Relaxed structures from a DFT study of Ti(CH3CH(CH3)O)(CH3C(CH3)O) adsorbed on Si-terminated C54-TiSi2(111)

They can include metastable forms and reference structures, such as a clean host or a free molecule. Learned potentials proposed many of the starting structures, and made any amorphous part.

A slab (C6H13O2Si48Ti25), relaxed in rev-vdW-DF2 with the first 30 atoms held:
94
Lattice="11.8869 0 0 -3.2621 11.4608 0 0 0 25" pbc="T T F"
Si 0.07 2.651 6
Si 6.014 2.651 6
Si 2.945 6.471 6
Si 8.889 6.471 6
Si -0.123 10.292 6
Si 5.82 10.292 6
Si 3.042 1.896 6.934
Si 8.986 1.896 6.934
Si -0.026 5.716 6.934
Si 5.917 5.716 6.934
Si 2.849 9.536 6.934
Si 8.792 9.536 6.934
Ti 5.072 0.384 7.256
Ti 11.016 0.384 7.256
Ti 2.004 4.204 7.256
Ti 7.947 4.204 7.256
Ti -1.065 8.024 7.256
Ti 4.879 8.024 7.256
Ti -0.968 3.448 8.19
Ti 4.975 3.448 8.19
Ti 1.907 7.269 8.19
Ti 7.85 7.269 8.19
Ti -1.162 11.089 8.19
Ti 4.782 11.089 8.19
Si 1.062 1.936 8.512
Si 7.005 1.936 8.512
Si 3.937 5.757 8.512
Si 9.88 5.757 8.512
Si 0.868 9.577 8.512
Si 6.812 9.577 8.512
Si 4 1.208 9.459
Si 9.948 1.197 9.462
Si 0.931 5.031 9.453
Si 6.867 5.035 9.461
Si -2.135 8.849 9.463
Si 3.79 8.851 9.456
Si 8.88 3.435 9.721
Si 2.923 3.45 9.718
Si -0.14 7.273 9.723
Si 5.778 7.269 9.739
Si 2.728 11.101 9.741
Si 8.681 11.091 9.741
Si -0.048 2.696 10.547
Si 8.764 6.502 10.525
Si 5.699 10.328 10.548
Si 5.901 2.721 10.572
Si 2.804 6.528 10.582
Si -0.235 10.341 10.55
Ti 2.003 1.182 11.136
Ti 7.937 1.188 11.14
Ti -1.07 5.008 11.126
Ti 4.852 5.018 11.133
Ti 1.808 8.826 11.13
Ti 7.759 8.81 11.144
Ti 7.84 4.256 11.835
Ti 10.886 0.434 11.906
Ti 4.949 0.465 11.916
Ti 1.868 4.257 11.871
Ti -1.165 8.077 11.896
Ti 4.699 8.063 11.909
Si 3.863 2.777 12.228
Si 9.777 2.735 12.25
Si 0.861 6.57 12.272
Si 6.684 6.592 12.341
Si -2.304 10.38 12.263
Si 3.623 10.382 12.273
Si 0.223 2.595 12.91
Si 9.053 6.428 12.866
Si 5.953 10.237 12.909
Si 0.037 10.256 12.912
Si 6.207 2.575 12.987
Si 3.16 6.277 13.079
Ti 6.304 4.893 14.278
O 4.712 5.299 15.007
C 3.464 5.973 15.021
H 2.352 4.103 15.102
H 10.291 4.602 15.123
H 9.031 2.381 15.301
H 4.402 7.91 15.345
O 7.6 4.647 15.474
C 2.406 5.066 15.634
H 1.414 5.542 15.583
H 2.658 7.86 15.72
C 3.599 7.291 15.775
C 9.909 4.891 16.116
H 9.792 5.984 16.145
C 8.69 2.677 16.306
C 8.582 4.195 16.397
H 7.715 2.205 16.497
H 2.649 4.869 16.693
H 3.833 7.098 16.836
H -1.233 4.599 16.872
H 9.413 2.301 17.044
H 8.226 4.479 17.406

A slab (C6H13O2Si48Ti25), relaxed in rev-vdW-DF2 with the first 30 atoms held:
94
Lattice="11.8869 0 0 -3.2621 11.4608 0 0 0 25" pbc="T T F"
Si 0.07 2.651 6
Si 6.014 2.651 6
Si 2.945 6.471 6
Si 8.889 6.471 6
Si -0.123 10.292 6
Si 5.82 10.292 6
Si 3.042 1.896 6.934
Si 8.986 1.896 6.934
Si -0.026 5.716 6.934
Si 5.917 5.716 6.934
Si 2.849 9.536 6.934
Si 8.792 9.536 6.934
Ti 5.072 0.384 7.256
Ti 11.016 0.384 7.256
Ti 2.004 4.204 7.256
Ti 7.947 4.204 7.256
Ti -1.065 8.024 7.256
Ti 4.879 8.024 7.256
Ti -0.968 3.448 8.19
Ti 4.975 3.448 8.19
Ti 1.907 7.269 8.19
Ti 7.85 7.269 8.19
Ti -1.162 11.089 8.19
Ti 4.782 11.089 8.19
Si 1.062 1.936 8.512
Si 7.005 1.936 8.512
Si 3.937 5.757 8.512
Si 9.88 5.757 8.512
Si 0.868 9.577 8.512
Si 6.812 9.577 8.512
Si 3.815 8.866 9.449
Si 3.995 1.206 9.46
Si 9.946 1.207 9.462
Si 0.931 5.024 9.463
Si 6.877 5.017 9.466
Si -2.138 8.842 9.459
Si 2.926 3.458 9.739
Si 8.874 3.451 9.743
Si -0.153 7.263 9.71
Si 5.822 7.258 9.733
Si 2.711 11.09 9.714
Si 8.683 11.093 9.74
Si -0.047 2.716 10.545
Si 5.899 2.692 10.554
Si 2.838 6.52 10.558
Si 8.763 6.526 10.553
Si 5.718 10.338 10.562
Si -0.262 10.36 10.587
Ti 1.99 1.197 11.094
Ti 7.965 1.179 11.134
Ti -1.073 5.011 11.14
Ti 1.784 8.812 11.072
Ti 4.873 5.003 11.164
Ti 7.752 8.84 11.19
Ti 4.77 8.089 11.835
Ti 4.915 0.371 11.932
Ti 10.906 0.397 11.916
Ti 7.825 4.25 11.913
Ti 1.891 4.276 11.922
Ti -1.198 8.064 11.869
Si 0.804 6.592 12.225
Si 3.728 10.415 12.154
Si 3.83 2.714 12.257
Si 9.789 2.728 12.268
Si 6.709 6.551 12.267
Si -2.153 10.397 12.283
Si 0.244 2.583 12.902
Si 6.159 2.565 12.913
Si 9.044 6.411 12.919
Si 3.121 6.455 12.979
Si 0.229 9.982 13.054
Si 6.043 10.172 13.071
Ti 2.787 8.92 13.941
O 0.957 9.37 14.654
O 4.188 9.361 14.979
C 5.5 9.927 15.003
H 7.997 0.493 15.193
H 6.443 7.975 15.19
H 3.488 0.438 15.456
H 7.487 9.347 15.646
H -1.526 10.013 15.619
H 9.691 0.295 15.707
C 6.457 8.958 15.685
C 5.437 11.278 15.705
H 5.183 0.093 15.898
C 0.6 9.832 16.003
H -1.007 8.377 16.11
C 0.872 11.322 16.136
C -0.845 9.451 16.278
H 6.174 8.824 16.743
H 1.268 9.27 16.677
H 5.109 11.149 16.751
H 3.93 0.186 17.167
H -1.1 9.688 17.322

A slab (C6H13O2Si48Ti25), relaxed in rev-vdW-DF2 with the first 30 atoms held:
94
Lattice="11.8869 0 0 -3.2621 11.4608 0 0 0 25" pbc="T T F"
Si 0.07 2.651 6
Si 6.014 2.651 6
Si 2.945 6.471 6
Si 8.889 6.471 6
Si -0.123 10.292 6
Si 5.82 10.292 6
Si 3.042 1.896 6.934
Si 8.986 1.896 6.934
Si -0.026 5.716 6.934
Si 5.917 5.716 6.934
Si 2.849 9.536 6.934
Si 8.792 9.536 6.934
Ti 5.072 0.384 7.256
Ti 11.016 0.384 7.256
Ti 2.004 4.204 7.256
Ti 7.947 4.204 7.256
Ti -1.065 8.024 7.256
Ti 4.879 8.024 7.256
Ti -0.968 3.448 8.19
Ti 4.975 3.448 8.19
Ti 1.907 7.269 8.19
Ti 7.85 7.269 8.19
Ti -1.162 11.089 8.19
Ti 4.782 11.089 8.19
Si 1.062 1.936 8.512
Si 7.005 1.936 8.512
Si 3.937 5.757 8.512
Si 9.88 5.757 8.512
Si 0.868 9.577 8.512
Si 6.812 9.577 8.512
Si -2.132 8.864 9.445
Si 3.995 1.21 9.459
Si 9.943 1.206 9.467
Si 0.934 5.024 9.463
Si 6.87 5.023 9.462
Si 3.798 8.849 9.463
Si 2.928 3.453 9.74
Si 8.868 3.455 9.743
Si -0.129 7.261 9.732
Si 5.783 7.264 9.709
Si 2.73 11.096 9.739
Si 8.659 11.089 9.716
Si 5.894 2.705 10.547
Si 2.821 6.532 10.55
Si -0.042 2.698 10.554
Si 8.781 6.518 10.554
Si -0.236 10.338 10.553
Si 5.693 10.339 10.571
Ti 2.009 1.175 11.13
Ti 7.943 1.184 11.132
Ti 4.867 5.009 11.135
Ti 7.733 8.803 11.055
Ti -1.068 5.006 11.16
Ti 1.793 8.837 11.178
Ti -1.186 8.091 11.842
Ti 4.923 0.413 11.909
Ti 10.899 0.41 11.933
Ti 1.874 4.264 11.904
Ti 7.83 4.274 11.923
Ti 4.749 8.078 11.888
Si -2.241 10.397 12.149
Si 6.76 6.59 12.19
Si 3.824 2.74 12.279
Si 9.777 2.727 12.261
Si 0.76 6.563 12.269
Si 3.67 10.388 12.262
Si 0.222 2.598 12.918
Si 6.163 2.597 12.906
Si 3.097 6.412 12.91
Si 6.039 10.172 12.927
Si 9.081 6.431 12.965
Si 0.046 10.19 13.061
Ti 8.567 8.861 14.047
H 5.39 7.727 14.744
O -1.844 9.407 14.938
C -0.535 9.949 14.986
H 1.993 0.527 15.17
H 0.384 7.984 15.174
O 7.281 8.372 15.207
H 6.748 5.792 15.507
C 6.039 7.836 15.643
H 3.679 0.298 15.707
C 0.402 8.964 15.675
H 1.436 9.342 15.658
C -0.584 11.3 15.688
H 5.24 9.794 16.118
C 6.271 6.457 16.242
H 5.311 6.008 16.539
C 5.38 8.816 16.603
H 0.097 8.827 16.727
H -0.934 11.173 16.727
H 4.394 8.438 16.912
H 6.919 6.528 17.128
H 6.004 8.956 17.498

A slab (C6H13O2Si48Ti25), relaxed in rev-vdW-DF2 with the first 30 atoms held:
94
Lattice="11.8869 0 0 -3.2621 11.4608 0 0 0 25" pbc="T T F"
Si 0.07 2.651 6
Si 6.014 2.651 6
Si 2.945 6.471 6
Si 8.889 6.471 6
Si -0.123 10.292 6
Si 5.82 10.292 6
Si 3.042 1.896 6.934
Si 8.986 1.896 6.934
Si -0.026 5.716 6.934
Si 5.917 5.716 6.934
Si 2.849 9.536 6.934
Si 8.792 9.536 6.934
Ti 5.072 0.384 7.256
Ti 11.016 0.384 7.256
Ti 2.004 4.204 7.256
Ti 7.947 4.204 7.256
Ti -1.065 8.024 7.256
Ti 4.879 8.024 7.256
Ti -0.968 3.448 8.19
Ti 4.975 3.448 8.19
Ti 1.907 7.269 8.19
Ti 7.85 7.269 8.19
Ti -1.162 11.089 8.19
Ti 4.782 11.089 8.19
Si 1.062 1.936 8.512
Si 7.005 1.936 8.512
Si 3.937 5.757 8.512
Si 9.88 5.757 8.512
Si 0.868 9.577 8.512
Si 6.812 9.577 8.512
Si 4.012 1.209 9.463
Si 9.943 1.195 9.455
Si 0.933 5.025 9.455
Si 6.876 5.016 9.46
Si 3.802 8.84 9.469
Si -2.136 8.851 9.459
Si 2.929 3.445 9.747
Si 8.872 3.438 9.722
Si 5.795 7.271 9.725
Si 2.741 11.091 9.747
Si 8.678 11.097 9.72
Si -0.15 7.267 9.755
Si 5.914 2.698 10.549
Si 2.81 6.482 10.509
Si -0.225 10.344 10.547
Si 5.695 10.345 10.549
Si -0.064 2.704 10.597
Si 8.732 6.549 10.55
Ti -1.119 5.014 10.989
Ti 2.001 1.187 11.13
Ti 7.738 8.835 11.112
Ti 7.974 1.202 11.162
Ti 4.881 5.002 11.157
Ti 1.806 8.792 11.172
Ti 4.95 0.445 11.906
Ti 10.897 0.424 11.889
Ti 1.797 4.226 11.906
Ti 7.886 4.247 11.883
Ti -1.218 8.059 11.926
Ti 4.774 8.071 11.897
Si -2.292 10.382 12.229
Si 3.811 2.739 12.267
Si 6.793 6.548 12.266
Si 3.642 10.38 12.265
Si 10.014 2.788 12.359
Si 0.66 6.501 12.51
Si 3.058 6.434 12.837
Si 6.157 2.645 12.91
Si 0.036 10.215 12.909
Si 5.983 10.244 12.915
Si 9.079 6.424 13.038
Si 0.474 2.319 13.166
Ti -0.745 4.728 13.85
O 9.513 5.683 14.65
H 7.585 4.997 14.975
C 0.583 2.403 15.127
H 2.581 3.257 15.162
O -0.032 3.718 15.194
H 10.592 1.347 15.451
H 2.512 1.515 15.535
C 8.448 5.306 15.597
C 1.996 2.478 15.675
H 7.77 7.363 15.726
H 0.169 0.394 15.788
H 9.118 3.259 15.825
C -0.278 1.397 15.87
C 8.901 4.139 16.447
C 8.089 6.548 16.393
H 1.975 2.712 16.754
H -0.349 1.663 16.939
H 9.804 4.392 17.022
H 8.954 6.893 16.979
H 8.098 3.873 17.15
H 7.262 6.325 17.083

A slab (C6H13O2Si48Ti25), relaxed in rev-vdW-DF2 with the first 30 atoms held:
94
Lattice="11.8869 0 0 -3.2621 11.4608 0 0 0 25" pbc="T T F"
Si 0.07 2.651 6
Si 6.014 2.651 6
Si 2.945 6.471 6
Si 8.889 6.471 6
Si -0.123 10.292 6
Si 5.82 10.292 6
Si 3.042 1.896 6.934
Si 8.986 1.896 6.934
Si -0.026 5.716 6.934
Si 5.917 5.716 6.934
Si 2.849 9.536 6.934
Si 8.792 9.536 6.934
Ti 5.072 0.384 7.256
Ti 11.016 0.384 7.256
Ti 2.004 4.204 7.256
Ti 7.947 4.204 7.256
Ti -1.065 8.024 7.256
Ti 4.879 8.024 7.256
Ti -0.968 3.448 8.19
Ti 4.975 3.448 8.19
Ti 1.907 7.269 8.19
Ti 7.85 7.269 8.19
Ti -1.162 11.089 8.19
Ti 4.782 11.089 8.19
Si 1.062 1.936 8.512
Si 7.005 1.936 8.512
Si 3.937 5.757 8.512
Si 9.88 5.757 8.512
Si 0.868 9.577 8.512
Si 6.812 9.577 8.512
Si 4.003 1.211 9.463
Si 9.936 1.203 9.458
Si 0.919 5.04 9.453
Si 6.858 5.029 9.461
Si -2.156 8.846 9.472
Si 3.797 8.851 9.46
Si 2.915 3.453 9.739
Si 8.863 3.452 9.723
Si -0.145 7.277 9.742
Si 5.793 7.275 9.745
Si 2.73 11.095 9.735
Si 8.684 11.092 9.768
Si 5.907 2.7 10.497
Si 2.82 6.519 10.544
Si 8.758 6.52 10.545
Si -0.262 10.306 10.487
Si 5.704 10.339 10.523
Si -0.064 2.698 10.551
Ti 1.985 1.182 11.11
Ti 7.93 1.174 11.119
Ti -1.079 5.003 11.14
Ti 1.794 8.829 11.146
Ti 4.85 4.986 11.177
Ti 7.752 8.842 11.167
Ti 10.892 0.445 11.9
Ti 4.91 0.465 11.881
Ti 1.835 4.28 11.868
Ti 7.806 4.28 11.88
Ti -1.232 8.111 11.892
Ti 4.716 8.097 11.904
Si 9.742 2.737 12.253
Si 0.712 6.582 12.269
Si 6.665 6.576 12.276
Si 3.584 10.399 12.264
Si 3.755 2.732 12.546
Si 6.152 2.599 12.83
Si -0.163 10.372 12.813
Si 3.045 6.444 12.906
Si 9.006 6.442 12.902
Si 5.915 10.279 12.868
Si 0.153 2.639 12.951
Si -2.605 10.156 12.986
Ti 1.98 1.108 13.936
O 3.326 2.462 14.374
H 4.238 4.178 15.046
C -2.608 10.237 14.999
O 1.31 0.052 15.241
H -0.749 9.111 15.244
H 7.325 11.162 15.257
H 7.327 9.383 15.412
C 3.69 3.329 15.494
H 1.789 4.376 15.461
H -2.233 8.163 15.499
C 7.896 10.3 15.63
C -1.77 9.149 15.655
H 5.492 2.184 15.876
C 2.425 3.826 16.171
C 4.605 2.542 16.417
H 1.848 2.982 16.583
H -1.699 9.341 16.74
H 7.995 10.395 16.725
H 4.073 1.672 16.833
H 2.685 4.502 16.999
H 4.937 3.179 17.249
